Relaxed structures from a DFT study of C at the Σ17 (410)[001] symmetric tilt grain boundary in fcc Cu

They can include metastable forms and reference structures, such as a clean host or a free molecule. Learned potentials proposed many of the starting structures, and made any amorphous part.

A bicrystal and its third vector (CCu162), relaxed in r2SCAN:
163
Lattice="5.3635 -7.3714 0.0029 5.3635 7.3714 -0.0029 -0.0002 -0.0094 24.0237" pbc="T T T"
Cu 3.583 -4.217 0.004
Cu 7.158 -4.223 0
Cu 1.794 -2.369 0.002
Cu 5.373 -2.372 0.003
Cu 8.941 -2.372 0.003
Cu 3.584 -0.565 0.003
Cu 7.157 -0.565 0.003
Cu 5.369 3.155 0.002
Cu 5.366 6.807 0
Cu 5.369 -5.797 1.156
Cu 3.581 1.575 1.153
Cu 7.157 1.574 1.156
Cu 1.793 -0.21 1.537
Cu 5.371 -0.212 1.54
Cu 8.943 -0.212 1.54
Cu 3.583 -2.048 1.858
Cu 7.157 -2.044 1.864
Cu 5.367 5.323 1.855
Cu 5.37 -3.663 2.201
Cu 3.58 3.708 2.198
Cu 7.157 3.71 2.197
Cu 1.793 2.003 2.74
Cu 5.366 2.004 2.739
Cu 8.948 2.003 2.739
Cu 5.369 -7.182 3.215
Cu 3.581 0.19 3.212
Cu 7.157 0.188 3.218
Cu 1.793 -1.555 3.625
Cu 5.368 -1.555 3.629
Cu 8.945 -1.555 3.629
Cu 3.582 -3.256 4.035
Cu 7.156 -3.255 4.037
Cu 5.367 4.116 4.032
Cu 3.577 2.401 4.448
Cu 7.156 2.401 4.438
Cu 5.372 -4.971 4.45
Cu 1.793 0.649 4.906
Cu 5.368 0.648 4.904
Cu 8.945 0.648 4.904
Cu 3.579 -1.105 5.366
Cu 7.156 -1.107 5.375
Cu 5.37 6.267 5.363
Cu 5.369 -2.832 5.799
Cu 3.58 4.54 5.797
Cu 7.156 4.537 5.793
Cu 3.585 -4.551 6.195
Cu 7.156 -4.549 6.204
Cu 5.364 2.82 6.192
Cu 5.373 -6.277 6.627
Cu 3.576 1.094 6.624
Cu 7.156 1.099 6.617
Cu 1.793 -0.653 7.086
Cu 5.364 -0.652 7.076
Cu 8.949 -0.652 7.076
Cu 3.576 -2.415 7.543
Cu 5.373 4.957 7.54
Cu 7.156 -2.416 7.559
Cu 5.371 -4.125 7.971
Cu 3.578 3.246 7.968
Cu 7.156 3.239 7.959
Cu 5.364 1.549 8.359
Cu 8.948 1.549 8.359
Cu 1.793 1.554 8.382
Cu 3.576 -0.204 8.782
Cu 7.156 -0.185 8.763
Cu 5.372 7.168 8.779
Cu 1.793 -2.012 9.249
Cu 5.352 -1.993 9.222
Cu 8.96 -1.993 9.222
Cu 3.57 -3.724 9.806
Cu 5.378 3.648 9.803
Cu 7.156 -3.718 9.851
Cu 5.348 -5.366 10.131
Cu 3.6 2.006 10.128
Cu 7.156 2.019 10.133
Cu 1.792 0.194 10.472
Cu 5.367 0.211 10.453
Cu 8.945 0.211 10.453
Cu 7.156 -1.524 10.803
Cu 5.373 5.786 10.847
Cu 3.576 -1.586 10.85
C 7.155 -3.127 11.932
Cu 7.155 4.195 11.943
Cu 5.36 -6.829 12.016
Cu 3.588 0.542 12.013
Cu 7.156 0.557 12.012
Cu 1.792 2.295 12.018
Cu 5.407 2.325 12.015
Cu 8.904 2.325 12.015
Cu 5.207 -3.196 12.121
Cu 3.74 4.174 12.116
Cu 3.518 -1.591 13.181
Cu 7.156 -1.576 13.183
Cu 5.429 5.78 13.177
Cu 1.792 0.21 13.562
Cu 5.366 0.178 13.56
Cu 8.946 0.178 13.56
Cu 5.336 -5.369 13.902
Cu 3.612 2.003 13.899
Cu 7.156 1.991 13.9
Cu 3.548 -3.732 14.228
Cu 7.156 -3.743 14.21
Cu 5.399 3.639 14.224
Cu 1.792 -2.007 14.821
Cu 5.343 -2.024 14.775
Cu 8.968 -2.024 14.775
Cu 7.156 -0.227 15.243
Cu 5.369 7.158 15.247
Cu 3.579 -0.213 15.25
Cu 1.792 1.54 15.652
Cu 5.371 1.525 15.66
Cu 8.941 1.525 15.661
Cu 5.363 -4.141 16.062
Cu 3.585 3.23 16.059
Cu 7.156 3.226 16.067
Cu 3.581 -2.427 16.493
Cu 7.156 -2.435 16.462
Cu 5.368 4.944 16.49
Cu 5.368 -0.677 16.942
Cu 8.944 -0.677 16.942
Cu 1.792 -0.66 16.955
Cu 5.367 -6.294 17.404
Cu 3.582 1.078 17.401
Cu 7.156 1.072 17.397
Cu 3.581 -4.569 17.833
Cu 7.156 -4.566 17.827
Cu 5.367 2.802 17.83
Cu 5.371 -2.85 18.232
Cu 3.578 4.521 18.229
Cu 7.156 4.524 18.232
Cu 3.582 -1.12 18.664
Cu 7.156 -1.127 18.652
Cu 5.366 6.251 18.662
Cu 1.793 0.635 19.12
Cu 5.371 0.627 19.116
Cu 8.941 0.627 19.116
Cu 5.37 -4.989 19.58
Cu 3.579 2.383 19.577
Cu 7.156 2.382 19.578
Cu 3.581 -3.273 19.994
Cu 7.156 -3.274 19.994
Cu 5.368 4.098 19.991
Cu 1.793 -1.571 20.404
Cu 5.369 -1.574 20.401
Cu 8.943 -1.574 20.401
Cu 5.367 -7.199 20.814
Cu 3.582 0.173 20.812
Cu 7.156 0.169 20.804
Cu 1.793 1.987 21.288
Cu 5.368 1.984 21.281
Cu 8.945 1.984 21.281
Cu 5.367 -3.682 21.828
Cu 3.582 3.69 21.825
Cu 7.156 3.692 21.825
Cu 3.582 -2.065 22.17
Cu 7.156 -2.065 22.167
Cu 5.367 5.306 22.167
Cu 1.793 -0.226 22.493
Cu 5.371 -0.231 22.49
Cu 8.942 -0.231 22.49
Cu 5.363 -5.815 22.873
Cu 3.586 1.556 22.87
Cu 7.156 1.557 22.867
